Relaxed structures: GaAs0.875P0.125/In0.1875Al0.8125As0.3125P0.6875 on GaAs0.3125P0.6875(001)

Each layer is strained to the substrate's lattice, and an alloy is one quasirandom cell.

Bulk GaAs0.875P0.125, strained in its (001) plane (GaAs0.875P0.125), relaxed in r2SCAN+rVV10:
{"group": "C2", "cell": {"a": 11.006, "b": 11.006, "c": 11.458, "beta": 90.0}, "sites": [["As", "4c", 0.124, 0.6251, 0.6261], ["As", "4c", 0.1247, 0.8739, 0.3738], ["As", "4c", 0.1248, 0.376, 0.8761], ["As", "4c", 0.1252, 0.376, 0.374], ["As", "4c", 0.1253, 0.8741, 0.876], ["As", "4c", 0.1261, 0.1248, 0.6261], ["As", "4c", 0.1261, 0.1252, 0.1239], ["Ga", "2a", 0, 0.5055, 0], ["Ga", "2a", 0, 0.9998, 0], ["Ga", "2b", 0, 0.5, 0.5], ["Ga", "2b", 0, 0.999, 0.5], ["Ga", "4c", 0.0004, 0.2506, 0.2492], ["Ga", "4c", 0.0026, 0.7472, 0.2464], ["Ga", "4c", 0.2465, 0.5024, 0.2456], ["Ga", "4c", 0.2471, 0.7474, 0.0035], ["Ga", "4c", 0.2494, 0.7505, 0.5008], ["Ga", "4c", 0.2499, 0.4998, 0.75], ["P", "4c", 0.1239, 0.6249, 0.1239]]}

Bulk In0.1875Al0.8125As0.3125P0.6875, strained in its (001) plane (13 Al, 5 As, 3 In and 11 P atoms), relaxed in r2SCAN+rVV10:
32
Lattice="7.7824 0 0 0 7.7824 0 0 0 11.3939" pbc="T T T"
In 7.775 0.017 0.738
Al 7.768 3.875 0.746
Al 3.896 0.067 0.793
Al 3.899 3.838 0.789
P 1.941 3.891 2.116
P 5.837 3.878 2.134
P 2.025 0.001 2.226
P 5.754 0.007 2.246
Al 1.934 1.975 3.513
Al 5.854 1.979 3.522
Al 1.973 5.806 3.54
Al 5.809 5.796 3.548
P -0.001 2.051 4.844
P 0.004 5.732 4.859
As 3.9 1.96 4.954
P 3.887 5.814 4.967
In 7.76 0.013 6.304
Al 0.024 3.875 6.328
Al 3.866 3.917 6.385
Al 3.913 7.748 6.35
P 1.938 3.79 7.719
As 2.029 0.1 7.834
As 5.843 3.889 7.805
As 5.754 7.781 7.928
Al 1.97 2.023 9.29
Al 5.811 1.983 9.332
In 1.936 5.765 9.265
Al 5.852 5.798 9.306
P 0.009 2.054 10.631
P 3.88 1.967 10.736
P 7.697 5.731 10.724
As 3.98 5.834 10.832

A superlattice of the two layers (20 Al, 27 As, 24 Ga, 4 In and 21 P atoms), relaxed in r2SCAN:
96
Lattice="7.7824 0 0 0 7.7824 0 0 0 34.28" pbc="T T T"
Ga -0.001 7.772 0.626
Ga 3.93 3.937 0.74
Ga 7.741 3.905 0.668
Ga 3.889 7.737 0.66
As 1.926 3.904 2.111
P 5.854 3.904 2.104
As 1.934 7.772 2.096
As 5.846 7.774 2.09
Ga 1.935 1.945 3.539
Ga 5.846 1.988 3.494
Ga 5.851 5.799 3.509
Ga 1.93 5.84 3.556
As 3.901 1.953 4.959
As 7.771 1.951 4.989
As 3.902 5.832 4.965
As 7.771 5.835 4.991
Ga 3.9 0.002 6.41
Ga 3.893 3.891 6.418
Ga 7.781 3.9 6.443
Ga 7.774 7.776 6.437
As 1.955 3.902 7.877
As 5.827 3.9 7.88
As 1.955 7.774 7.876
As 5.829 7.773 7.879
Ga 5.837 1.943 9.306
Ga 1.945 1.952 9.312
Ga 5.796 5.838 9.348
Ga 1.989 5.831 9.355
As 3.897 1.945 10.748
As 7.777 1.955 10.763
P 3.899 5.834 10.75
As 7.778 5.828 10.763
Ga 3.894 7.739 12.147
Ga 3.933 3.931 12.154
Ga 7.741 3.893 12.234
Ga 0 7.782 12.196
As 1.979 3.895 13.596
P 5.804 3.897 13.593
As 1.961 7.775 13.622
As 5.824 7.776 13.621
Ga 5.805 2.001 15.01
Ga 5.812 5.78 15.016
Ga 1.981 1.956 15.053
Ga 1.974 5.823 15.059
As 7.774 2.046 16.432
As 7.775 5.732 16.427
As 3.905 1.938 16.541
As 3.904 5.842 16.532
Al 0.004 3.898 17.991
Al 3.89 3.895 17.978
Al 3.905 7.775 18.02
In 7.769 7.771 17.982
P 5.828 3.909 19.343
P 1.959 3.902 19.354
P 2.033 7.767 19.46
P 5.75 7.761 19.486
Al 1.946 1.971 20.739
Al 5.845 1.985 20.725
Al 1.975 5.806 20.793
Al 5.81 5.791 20.806
P 7.777 2.052 22.057
P 0.006 5.73 22.112
As 3.907 1.961 22.188
P 3.887 5.812 22.222
In 7.755 0.023 23.546
Al 0.022 3.864 23.567
Al 3.866 3.911 23.632
Al 3.915 7.752 23.596
P 1.936 3.784 24.962
As 2.03 0.104 25.08
As 5.843 3.886 25.054
As 5.752 7.781 25.181
Al 1.972 2.026 26.542
In 1.938 5.762 26.511
Al 5.807 1.985 26.587
Al 5.848 5.795 26.562
P 0.01 2.055 27.88
P 3.877 1.976 27.999
P 7.697 5.729 27.974
As 3.976 5.824 28.098
In 7.78 0.019 29.379
Al 3.889 0.071 29.442
Al 7.765 3.873 29.393
Al 3.9 3.834 29.472
P 1.919 3.889 30.785
P 5.857 3.871 30.812
P 2.023 0.007 30.884
P 5.754 0.02 30.879
Al 1.903 1.975 32.188
Al 5.874 1.96 32.201
Al 1.955 5.81 32.199
Al 5.823 5.822 32.186
P 7.774 5.829 33.542
As 3.889 1.977 33.592
P 7.779 1.957 33.582
P 3.897 5.806 33.575
